Relaxed structures: amorphous Al0.8Mg0.2O1.02N0.25 on GaN

The learned potential PET-MAD made the insulator by melting and quenching. DFT then relaxed each cell, the stacks only partly.

A periodic stack with two interfaces, and hydrogen caps where the channel is cut (Al48Ga120H18Mg12N136O69), relaxed in r2SCAN:
403
Lattice="9.5674 5.5237 0 -9.5674 5.5237 0 0 0 46.9484" pbc="T T T"
Ga -6.336 5.485 0.019
Ga -3.058 5.535 0.024
Ga 0.052 5.483 -0.002
Ga 0.054 0.03 0.119
Ga 1.633 2.761 0.137
Ga -1.55 8.306 0.057
Ga 6.383 5.464 0.161
N -4.703 4.562 0.526
N -1.532 4.554 0.633
N 0.02 7.319 0.63
N 3.231 7.333 0.605
N 1.635 10.088 0.63
N 0.019 1.87 0.697
N 4.79 4.539 0.659
N 1.643 4.608 0.656
N -6.343 7.324 0.667
N 6.39 7.324 0.677
N -3.139 7.366 0.663
N -1.546 10.15 0.712
Ga -3.191 1.843 2.608
Ga -0.005 1.851 2.623
Ga -4.771 4.593 2.559
Ga -1.583 4.596 2.587
Ga 1.602 4.613 2.604
Ga 4.773 4.59 2.597
Ga 7.979 4.606 2.639
Ga -6.366 7.362 2.601
Ga -3.187 7.373 2.594
Ga 0.006 7.359 2.578
Ga 3.193 7.36 2.556
Ga 1.603 10.114 2.587
N 0 0 3.237
N -4.784 2.762 3.237
N -1.595 2.762 3.237
N 1.595 2.762 3.237
N 4.784 2.762 3.237
N -6.378 5.524 3.237
N -3.189 5.524 3.237
N 0 5.524 3.237
N 3.189 5.524 3.237
N 6.378 5.524 3.237
N -1.595 8.286 3.237
N 1.595 8.286 3.237
Ga 0 0 5.194
Ga -4.784 2.762 5.194
Ga -1.595 2.762 5.194
Ga 1.595 2.762 5.194
Ga 4.784 2.762 5.194
Ga -6.378 5.524 5.194
Ga -3.189 5.524 5.194
Ga 0 5.524 5.194
Ga 3.189 5.524 5.194
Ga 6.378 5.524 5.194
Ga -1.595 8.286 5.194
Ga 1.595 8.286 5.194
N -3.189 1.841 5.835
N 0 1.841 5.835
N 3.189 1.841 5.835
N -7.973 4.603 5.835
N -4.784 4.603 5.835
N -1.595 4.603 5.835
N 1.595 4.603 5.835
N 4.784 4.603 5.835
N 7.973 4.603 5.835
N -3.189 7.365 5.835
N 0 7.365 5.835
N 3.189 7.365 5.835
Ga -3.189 1.841 7.791
Ga 0 1.841 7.791
Ga 3.189 1.841 7.791
Ga -7.973 4.603 7.791
Ga -4.784 4.603 7.791
Ga -1.595 4.603 7.791
Ga 1.595 4.603 7.791
Ga 4.784 4.603 7.791
Ga 7.973 4.603 7.791
Ga -3.189 7.365 7.791
Ga 0 7.365 7.791
Ga 3.189 7.365 7.791
N 0 0 8.432
N -4.784 2.762 8.432
N -1.595 2.762 8.432
N 1.595 2.762 8.432
N 4.784 2.762 8.432
N -6.378 5.524 8.432
N -3.189 5.524 8.432
N 0 5.524 8.432
N 3.189 5.524 8.432
N 6.378 5.524 8.432
N -1.595 8.286 8.432
N 1.595 8.286 8.432
Ga 0 0 10.389
Ga -4.784 2.762 10.389
Ga -1.595 2.762 10.389
Ga 1.595 2.762 10.389
Ga 4.784 2.762 10.389
Ga -6.378 5.524 10.389
Ga -3.189 5.524 10.389
Ga 0 5.524 10.389
Ga 3.189 5.524 10.389
Ga 6.378 5.524 10.389
Ga -1.595 8.286 10.389
Ga 1.595 8.286 10.389
N -3.189 1.841 11.029
N 0 1.841 11.029
N 3.189 1.841 11.029
N -7.973 4.603 11.029
N -4.784 4.603 11.029
N -1.595 4.603 11.029
N 1.595 4.603 11.029
N 4.784 4.603 11.029
N 7.973 4.603 11.029
N -3.189 7.365 11.029
N 0 7.365 11.029
N 3.189 7.365 11.029
H -3.189 1.841 12.049
H 0 1.841 12.049
H 3.189 1.841 12.049
H -7.973 4.603 12.049
H -1.595 4.603 12.049
H 4.784 4.603 12.049
H -3.189 7.365 12.049
H 0 7.365 12.049
H 3.189 7.365 12.049
H -3.189 1.841 16.009
H 0 1.841 16.009
H 3.189 1.841 16.009
H -7.973 4.603 16.009
H -1.595 4.603 16.009
H 4.784 4.603 16.009
H -3.189 7.365 16.009
H 0 7.365 16.009
H 3.189 7.365 16.009
N -3.189 1.841 17.029
N 0 1.841 17.029
N 3.189 1.841 17.029
N -7.973 4.603 17.029
N -4.784 4.603 17.029
N -1.595 4.603 17.029
N 1.595 4.603 17.029
N 4.784 4.603 17.029
N 7.973 4.603 17.029
N -3.189 7.365 17.029
N 0 7.365 17.029
N 3.189 7.365 17.029
Ga 0 0 17.669
Ga -4.784 2.762 17.669
Ga -1.595 2.762 17.669
Ga 1.595 2.762 17.669
Ga 4.784 2.762 17.669
Ga -6.378 5.524 17.669
Ga -3.189 5.524 17.669
Ga 0 5.524 17.669
Ga 3.189 5.524 17.669
Ga 6.378 5.524 17.669
Ga -1.595 8.286 17.669
Ga 1.595 8.286 17.669
N 0 0 19.626
N -4.784 2.762 19.626
N -1.595 2.762 19.626
N 1.595 2.762 19.626
N 4.784 2.762 19.626
N -6.378 5.524 19.626
N -3.189 5.524 19.626
N 0 5.524 19.626
N 3.189 5.524 19.626
N 6.378 5.524 19.626
N -1.595 8.286 19.626
N 1.595 8.286 19.626
Ga -3.189 1.841 20.266
Ga 0 1.841 20.266
Ga 3.189 1.841 20.266
Ga -7.973 4.603 20.266
Ga -4.784 4.603 20.266
Ga -1.595 4.603 20.266
Ga 1.595 4.603 20.266
Ga 4.784 4.603 20.266
Ga 7.973 4.603 20.266
Ga -3.189 7.365 20.266
Ga 0 7.365 20.266
Ga 3.189 7.365 20.266
N -3.189 1.841 22.223
N 0 1.841 22.223
N 3.189 1.841 22.223
N -7.973 4.603 22.223
N -4.784 4.603 22.223
N -1.595 4.603 22.223
N 1.595 4.603 22.223
N 4.784 4.603 22.223
N 7.973 4.603 22.223
N -3.189 7.365 22.223
N 0 7.365 22.223
N 3.189 7.365 22.223
Ga 0 0 22.863
Ga -4.784 2.762 22.863
Ga -1.595 2.762 22.863
Ga 1.595 2.762 22.863
Ga 4.784 2.762 22.863
Ga -6.378 5.524 22.863
Ga -3.189 5.524 22.863
Ga 0 5.524 22.863
Ga 3.189 5.524 22.863
Ga 6.378 5.524 22.863
Ga -1.595 8.286 22.863
Ga 1.595 8.286 22.863
N 0 0 24.82
N -4.784 2.762 24.82
N -1.595 2.762 24.82
N 1.595 2.762 24.82
N 4.784 2.762 24.82
N -6.378 5.524 24.82
N -3.189 5.524 24.82
N 0 5.524 24.82
N 3.189 5.524 24.82
N 6.378 5.524 24.82
N -1.595 8.286 24.82
N 1.595 8.286 24.82
Ga -7.949 4.606 25.434
Ga -1.598 4.624 25.432
Ga 7.952 4.602 25.405
Ga -3.201 7.363 25.439
Ga -0.006 7.363 25.422
Ga -3.192 1.845 25.491
Ga 3.183 1.845 25.514
Ga 0.012 1.876 25.461
Ga -4.794 4.595 25.488
Ga 1.582 4.603 25.518
Ga 4.758 4.597 25.495
Ga 3.2 7.355 25.485
N -1.629 4.683 27.332
N -0.045 7.424 27.335
N 3.159 1.869 27.442
N -7.981 4.638 27.408
N -4.825 4.575 27.414
N 7.922 4.642 27.364
N -3.222 7.389 27.357
N 3.171 7.352 27.435
N -3.173 1.838 27.456
N 0.013 1.881 27.456
N 1.498 4.623 27.483
N 4.695 4.606 27.477
Ga -0.027 0.025 27.71
Ga -1.651 8.307 27.946
Ga 1.561 8.305 27.91
Ga -1.595 2.86 27.995
Ga -3.243 5.538 27.983
Ga 6.312 5.505 28.045
Ga -0.089 5.616 28.068
Ga -4.811 8.259 28.084
Ga -4.776 2.767 28.172
Ga -6.373 5.542 28.211
Ga 3.076 5.514 28.154
Ga 1.624 2.795 28.29
O -1.304 3.387 29.706
O -3.223 5.547 29.817
O -0.507 6.199 29.846
O 1.453 8.156 29.76
O -1.594 8.643 29.779
O 6.205 5.18 29.917
O -4.401 8.068 29.903
N -6.22 5.687 30.025
O 2.626 5.651 30.043
N 4.734 7.835 29.993
N 1.655 2.834 30.17
Al 2.944 7.388 30.428
Al -0.167 7.87 30.498
Al -1.625 4.967 30.656
Al -4.614 6.386 30.682
Al 6.05 6.735 30.745
Al -3.137 9.043 30.704
Al -0.274 2.534 31.052
Al -7.139 6.871 31.12
Al 1.677 4.442 31.198
O -1.892 1.582 31.369
N -0.101 4.286 31.762
O 0.771 1.197 31.877
Mg -4.86 3.244 31.931
O -0.083 8.654 32.043
O 2.913 7.875 32.076
O -2.564 5.231 32.167
N -5.529 6.789 32.313
O 5.414 6.763 32.415
N -3.047 8.686 32.477
O 2.47 4.791 32.773
Al -1.398 9.331 33.074
Al -1.281 4.594 33.16
Mg 3.581 6.403 33.248
Al 7.064 6.912 33.174
Mg 1.465 8.551 33.301
Al 0.544 0.601 33.529
O -1.814 2.943 33.645
Al -4.456 7.802 33.602
O -7.623 4.995 33.696
Al -5.827 5.412 33.661
O -4.945 3.838 33.762
N 8.294 5.625 33.814
Al 1.421 5.133 34.218
O 1.815 6.894 34.291
O 0.875 1.975 34.623
O -0.752 8.634 34.597
N -0.291 4.761 34.727
Al -0.595 2.949 34.922
O 5.573 3.334 35.016
N -5.235 6.447 35.016
O 6.099 6.919 34.955
Al -4.507 2.923 35.257
Al -2.314 8.439 35.347
Al 7.539 5.98 35.585
O 2.394 5.012 35.725
Mg -7.153 6.707 35.717
O -2.424 6.747 35.727
O 3.639 7.835 35.985
Al 2.217 6.875 36.119
Al -3.977 6.077 36.318
N -1.269 2.047 36.427
Mg -0.758 5.972 36.398
O -3.626 3.993 36.46
O 7.459 4.385 36.487
Mg 0.029 9.285 36.476
O -8.345 5.365 36.583
O 0.628 7.433 36.813
Mg 5.386 3.467 37.02
O 2.184 2.516 37.206
Al 0.352 2.382 37.341
Al 2.267 4.378 37.353
Al -2.699 2.788 37.462
O 0.426 4.156 37.692
N -4.236 7.096 37.891
O 2.431 6.185 37.965
O 3.999 4.279 38.114
O -1.728 5.697 38.207
Al -8.355 5.426 38.307
O 5.474 7.058 38.426
O 0.285 1.342 38.708
Mg 3.551 2.098 38.742
Al 4.013 5.995 38.699
O 0.31 9.495 38.686
Mg 1.237 7.578 38.882
Al -0.766 4.503 39.008
O -6.85 5.775 39.134
Al -3.208 6.174 39.092
N -1.859 2.972 39.162
O -4.175 4.774 39.711
O 3.059 8.323 39.748
Al -3.291 2.106 39.927
Al -5.876 4.462 39.881
Al -0.791 1.566 40.058
O 0.186 4.956 40.349
Al -0.19 9.516 40.404
O 3.613 5.755 40.479
O 7.21 6.194 40.497
O 2.983 2.574 40.707
O 0.225 7.828 40.659
O -9.143 5.606 40.799
O -2.566 6.493 40.758
Al -7.367 6.459 41.179
Al 3.696 7.441 41.166
O -1.831 9.221 41.174
O -4.216 2.571 41.312
Al -1.304 7.447 41.448
O -0.23 2.384 41.498
Al 3.369 4.184 41.517
O -6.455 4.976 41.451
Mg -3.298 4.776 41.613
Al 0.068 4.065 41.795
Al 6.643 5.002 41.75
N 4.992 4.512 42.462
Mg -0.165 0.715 42.553
O 1.735 4.315 42.626
O -1.432 4.505 42.681
O 3.151 7.782 42.768
O 1.72 1.124 42.909
O -4.408 5.31 43.14
Mg -6.092 4.294 43.184
O 7.449 6.022 43.177
O -0.868 7.078 43.191
O -0.165 9.809 43.22
Al -1.351 5.553 44.047
Al 0.141 8.302 44.069
Al 4.821 4.285 44.264
Al 1.691 4.394 44.405
Al -4.413 6.445 44.407
Al 6.486 7.042 44.425
Al 3.168 7.125 44.377
Al 8.251 4.877 44.468
Al 1.734 1.095 44.592
N 3.258 5.299 44.932
O 0.134 5.17 45.045
O 4.852 7.693 44.981
N 1.703 8.039 44.991
N -4.65 8.147 44.985
O -1.92 2.551 45.141
O -6.326 5.716 45.077
O -2.78 5.849 45.134
O 0.129 0.35 45.206
O 1.645 2.77 45.197
O 6.42 5.333 45.203
O -1.174 8.803 45.27
Ga 1.611 8.236 46.832
Ga -1.585 2.714 46.909
Ga 3.243 5.476 46.883
Ga -4.747 8.232 46.854
Ga 4.835 8.2 46.886

A periodic stack with two interfaces, and hydrogen caps where the channel is cut (Al48Ga120H18Mg12N136O69), relaxed in r2SCAN:
403
Lattice="9.5674 5.5237 0 -9.5674 5.5237 0 0 0 47.3187" pbc="T T T"
Ga 1.572 2.794 0.002
Ga -3.165 5.522 0.036
Ga -0.035 5.539 0.024
Ga 6.324 5.568 0.028
Ga -6.336 5.521 0.091
Ga 3.154 5.521 0.057
Ga -1.62 8.311 0.092
Ga 1.57 8.285 0.149
N -3.21 1.867 0.617
N 0.005 1.85 0.628
N 3.2 1.88 0.573
N 7.98 4.671 0.58
N -7.964 4.625 0.686
N -4.754 4.583 0.662
N -1.592 4.614 0.699
N 1.569 4.614 0.661
N 4.753 4.593 0.653
N -3.205 7.377 0.663
N -0.037 7.38 0.7
N 3.176 7.364 0.657
Ga -0.003 1.844 2.584
Ga -3.193 1.851 2.574
Ga 3.195 1.855 2.57
Ga -7.975 4.611 2.623
Ga -4.773 4.592 2.6
Ga -1.595 4.604 2.611
Ga 1.589 4.605 2.607
Ga 4.778 4.594 2.598
Ga 7.977 4.62 2.579
Ga -3.197 7.363 2.602
Ga -0.008 7.36 2.631
Ga 3.196 7.366 2.604
N 0 0 3.237
N -4.784 2.762 3.237
N -1.595 2.762 3.237
N 1.595 2.762 3.237
N 4.784 2.762 3.237
N -6.378 5.524 3.237
N -3.189 5.524 3.237
N 0 5.524 3.237
N 3.189 5.524 3.237
N 6.378 5.524 3.237
N -1.595 8.286 3.237
N 1.595 8.286 3.237
Ga 0 0 5.194
Ga -4.784 2.762 5.194
Ga -1.595 2.762 5.194
Ga 1.595 2.762 5.194
Ga 4.784 2.762 5.194
Ga -6.378 5.524 5.194
Ga -3.189 5.524 5.194
Ga 0 5.524 5.194
Ga 3.189 5.524 5.194
Ga 6.378 5.524 5.194
Ga -1.595 8.286 5.194
Ga 1.595 8.286 5.194
N -3.189 1.841 5.835
N 0 1.841 5.835
N 3.189 1.841 5.835
N -7.973 4.603 5.835
N -4.784 4.603 5.835
N -1.595 4.603 5.835
N 1.595 4.603 5.835
N 4.784 4.603 5.835
N 7.973 4.603 5.835
N -3.189 7.365 5.835
N 0 7.365 5.835
N 3.189 7.365 5.835
Ga -3.189 1.841 7.792
Ga 0 1.841 7.792
Ga 3.189 1.841 7.792
Ga -7.973 4.603 7.792
Ga -4.784 4.603 7.792
Ga -1.595 4.603 7.792
Ga 1.595 4.603 7.792
Ga 4.784 4.603 7.792
Ga 7.973 4.603 7.792
Ga -3.189 7.365 7.792
Ga 0 7.365 7.792
Ga 3.189 7.365 7.792
N 0 0 8.432
N -4.784 2.762 8.432
N -1.595 2.762 8.432
N 1.595 2.762 8.432
N 4.784 2.762 8.432
N -6.378 5.524 8.432
N -3.189 5.524 8.432
N 0 5.524 8.432
N 3.189 5.524 8.432
N 6.378 5.524 8.432
N -1.595 8.286 8.432
N 1.595 8.286 8.432
Ga 0 0 10.389
Ga -4.784 2.762 10.389
Ga -1.595 2.762 10.389
Ga 1.595 2.762 10.389
Ga 4.784 2.762 10.389
Ga -6.378 5.524 10.389
Ga -3.189 5.524 10.389
Ga 0 5.524 10.389
Ga 3.189 5.524 10.389
Ga 6.378 5.524 10.389
Ga -1.595 8.286 10.389
Ga 1.595 8.286 10.389
N -3.189 1.841 11.029
N 0 1.841 11.029
N 3.189 1.841 11.029
N -7.973 4.603 11.029
N -4.784 4.603 11.029
N -1.595 4.603 11.029
N 1.595 4.603 11.029
N 4.784 4.603 11.029
N 7.973 4.603 11.029
N -3.189 7.365 11.029
N 0 7.365 11.029
N 3.189 7.365 11.029
H -3.189 1.841 12.049
H 0 1.841 12.049
H 3.189 1.841 12.049
H -7.973 4.603 12.049
H -1.595 4.603 12.049
H 4.784 4.603 12.049
H -3.189 7.365 12.049
H 0 7.365 12.049
H 3.189 7.365 12.049
H -3.189 1.841 16.009
H 0 1.841 16.009
H 3.189 1.841 16.009
H -7.973 4.603 16.009
H -1.595 4.603 16.009
H 4.784 4.603 16.009
H -3.189 7.365 16.009
H 0 7.365 16.009
H 3.189 7.365 16.009
N -3.189 1.841 17.029
N 0 1.841 17.029
N 3.189 1.841 17.029
N -7.973 4.603 17.029
N -4.784 4.603 17.029
N -1.595 4.603 17.029
N 1.595 4.603 17.029
N 4.784 4.603 17.029
N 7.973 4.603 17.029
N -3.189 7.365 17.029
N 0 7.365 17.029
N 3.189 7.365 17.029
Ga 0 0 17.669
Ga -4.784 2.762 17.669
Ga -1.595 2.762 17.669
Ga 1.595 2.762 17.669
Ga 4.784 2.762 17.669
Ga -6.378 5.524 17.669
Ga -3.189 5.524 17.669
Ga 0 5.524 17.669
Ga 3.189 5.524 17.669
Ga 6.378 5.524 17.669
Ga -1.595 8.286 17.669
Ga 1.595 8.286 17.669
N 0 0 19.626
N -4.784 2.762 19.626
N -1.595 2.762 19.626
N 1.595 2.762 19.626
N 4.784 2.762 19.626
N -6.378 5.524 19.626
N -3.189 5.524 19.626
N 0 5.524 19.626
N 3.189 5.524 19.626
N 6.378 5.524 19.626
N -1.595 8.286 19.626
N 1.595 8.286 19.626
Ga -3.189 1.841 20.266
Ga 0 1.841 20.266
Ga 3.189 1.841 20.266
Ga -7.973 4.603 20.266
Ga -4.784 4.603 20.266
Ga -1.595 4.603 20.266
Ga 1.595 4.603 20.266
Ga 4.784 4.603 20.266
Ga 7.973 4.603 20.266
Ga -3.189 7.365 20.266
Ga 0 7.365 20.266
Ga 3.189 7.365 20.266
N -3.189 1.841 22.223
N 0 1.841 22.223
N 3.189 1.841 22.223
N -7.973 4.603 22.223
N -4.784 4.603 22.223
N -1.595 4.603 22.223
N 1.595 4.603 22.223
N 4.784 4.603 22.223
N 7.973 4.603 22.223
N -3.189 7.365 22.223
N 0 7.365 22.223
N 3.189 7.365 22.223
Ga 0 0 22.863
Ga -4.784 2.762 22.863
Ga -1.595 2.762 22.863
Ga 1.595 2.762 22.863
Ga 4.784 2.762 22.863
Ga -6.378 5.524 22.863
Ga -3.189 5.524 22.863
Ga 0 5.524 22.863
Ga 3.189 5.524 22.863
Ga 6.378 5.524 22.863
Ga -1.595 8.286 22.863
Ga 1.595 8.286 22.863
N 0 0 24.82
N -4.784 2.762 24.82
N -1.595 2.762 24.82
N 1.595 2.762 24.82
N 4.784 2.762 24.82
N -6.378 5.524 24.82
N -3.189 5.524 24.82
N 0 5.524 24.82
N 3.189 5.524 24.82
N 6.378 5.524 24.82
N -1.595 8.286 24.82
N 1.595 8.286 24.82
Ga -6.378 7.362 25.433
Ga -3.187 1.847 25.463
Ga -0.009 1.832 25.452
Ga -7.968 4.603 25.484
Ga -4.778 4.603 25.456
Ga -1.588 4.594 25.478
Ga 1.593 4.604 25.486
Ga 4.794 4.612 25.472
Ga 7.968 4.626 25.469
Ga 0.02 7.348 25.477
Ga -3.216 7.356 25.467
Ga 3.188 7.365 25.45
N -6.375 7.357 27.336
N -0.023 1.772 27.375
N -3.182 1.864 27.382
N -4.742 4.606 27.373
N -1.56 4.569 27.403
N 4.827 4.634 27.4
N 3.171 7.352 27.363
N 1.624 10.108 27.435
N 1.594 4.582 27.45
N 7.963 4.599 27.457
N 0.003 7.329 27.5
N -3.237 7.371 27.488
Ga -1.611 8.271 27.795
Ga 1.576 2.704 27.945
Ga -1.582 2.72 28.033
Ga -6.322 5.519 28.014
Ga 3.216 5.517 28.012
Ga 4.779 8.285 27.978
Ga 4.701 2.828 28.059
Ga -3.148 5.485 28.093
Ga 1.633 8.282 28.11
Ga 0.029 10.989 28.109
Ga -0.011 5.45 28.186
Ga 6.366 5.589 28.169
O 1.494 2.229 29.733
O 4.06 3.078 29.786
O -5.973 5.746 29.798
O 3.273 5.706 29.834
O 4.563 8.322 29.786
O -1.356 2.548 29.927
O -2.936 5.327 29.873
O 6.409 5.931 29.908
O 1.787 8.225 29.947
O -0.185 5.151 29.989
O 0.059 10.916 29.958
Al 0.054 1.554 30.547
Al -6.505 7.265 30.454
Al 3.254 7.374 30.488
Mg -4.564 4.564 30.771
Al -1.748 4.368 30.901
Al -2.93 1.723 31.005
Al 3.377 4.26 31.063
Mg 0.571 9.281 31.239
Al 0.385 5.867 31.552
N -3.115 3.438 31.692
O -0.303 7.492 31.656
O 2.025 5.228 31.953
N 2.992 2.42 32.127
O 0.134 1.761 32.212
O 4.593 4.802 32.186
O 3.496 7.488 32.225
O -0.806 4.862 32.405
O -5.627 5.003 32.406
O 6.911 6.63 32.663
Al -1.056 8.23 33.146
Al 1.397 2.339 33.243
Al -5.873 3.467 33.218
Al 3.39 5.815 33.153
Al -5.899 6.559 33.195
N 0.117 9.671 33.205
Al -2.909 2.724 33.333
O -2.602 9.163 33.351
Al 5.203 3.6 33.466
Mg 8.14 5.426 33.504
O -4.478 7.237 33.999
O -4.509 2.872 34.159
Al -0.81 4.874 34.245
O -7.371 6.466 34.224
O -1.265 6.792 34.195
N 0.774 3.591 34.507
O 2.28 6.352 34.454
O 2.548 9.215 34.461
N 3.979 4.377 34.616
Al -8.418 4.908 34.563
O -0.356 0.795 34.949
N -2.033 3.43 34.851
Al 2.132 4.711 35.085
Al -0.513 2.446 35.404
Mg 3.13 7.73 35.594
Al -3.77 3.514 35.675
Al -4.301 6.729 35.724
Al -1.232 7.118 35.94
O -0.435 5.506 36.018
O -4.312 5.07 36.177
Al 4.114 3.853 36.378
O -8.113 4.89 36.393
O -5.664 7.612 36.415
Mg -7.297 6.607 36.575
O -2.879 7.349 36.606
O 4.897 7.857 36.654
O -0.488 8.425 36.698
O 2.597 4.727 36.832
O -0.206 2.765 37.228
Al 1.009 8.976 37.249
O 2.115 7.571 37.29
Al -0.447 4.548 37.44
O 5.352 4.099 37.564
Al 2.119 5.948 38.035
Al -3.337 8.175 38.161
O -1.943 4.769 38.295
Al 4.562 7.718 38.341
O 1.941 1.57 38.563
O 0.676 5.161 38.633
Al 0.273 2.01 38.816
Mg -3.867 5.116 38.832
O -5.498 3.741 38.995
O 3.604 6.295 39.037
O 0.959 9.462 38.982
Mg 5.507 5.234 39.074
O 6.08 7.139 39.076
O -0.819 0.597 39.194
N -4.43 7.08 39.203
O -2.25 9.127 39.302
Al -6.214 6.994 39.636
Al -0.67 9.89 39.625
Al 2.544 9.415 39.834
Al -1.205 4.769 39.912
Al -2.024 1.701 39.97
N -0.591 2.987 40.334
O -2.944 4.638 40.609
O -6.718 5.47 40.673
O 5.099 4.853 40.949
O -0.511 6.015 40.885
Mg -4.297 8.348 40.889
O 3.279 2.621 40.96
O 2.298 8.073 40.999
Mg 3.518 6.425 41.081
N -0.347 9.722 41.496
N 7.242 6.83 41.742
Mg 1.787 2.962 42.005
Al -3.08 5.511 42.083
O -2.958 7.322 42.141
Al -1.325 2.847 42.163
Al 1.108 8.676 42.19
Al 5.87 5.697 42.277
Al -1.579 8.455 42.308
Al -6.497 5.584 42.425
Al 8.456 5.619 42.464
Al -0.162 5.705 42.51
O -4.731 5.274 42.922
N -1.647 4.552 43.022
O 1.275 4.648 43.029
N 4.459 6.645 43
O -0.182 1.668 43.1
N -0.097 7.508 43.12
N 7.086 4.419 43.177
N 2.299 9.628 43.242
O 2.42 1.463 43.342
Mg -5.377 3.153 43.498
Al 1.011 1.631 44.414
Mg -4.691 6.301 44.679
Al 6.519 3.793 44.798
Al 1.499 4.75 44.791
Al 4.496 6.303 44.767
Al -7.661 4.47 44.942
Al -1.641 4.6 44.863
Al -0.129 7.508 44.923
O 1.455 3.043 45.429
O -8.921 5.72 45.432
N -0.045 5.667 45.426
O 4.542 7.958 45.44
O -4.375 8.201 45.37
O -1.488 2.998 45.522
O 5.911 5.362 45.523
O -3.072 5.464 45.51
O 3.02 5.46 45.469
O -1.596 8.422 45.531
O -6.221 5.301 45.591
O 1.236 8.474 45.639
Ga -4.808 2.776 47.232
Ga 4.815 2.784 47.224
Ga 0.058 0.041 47.284
Ga -1.601 2.784 47.297
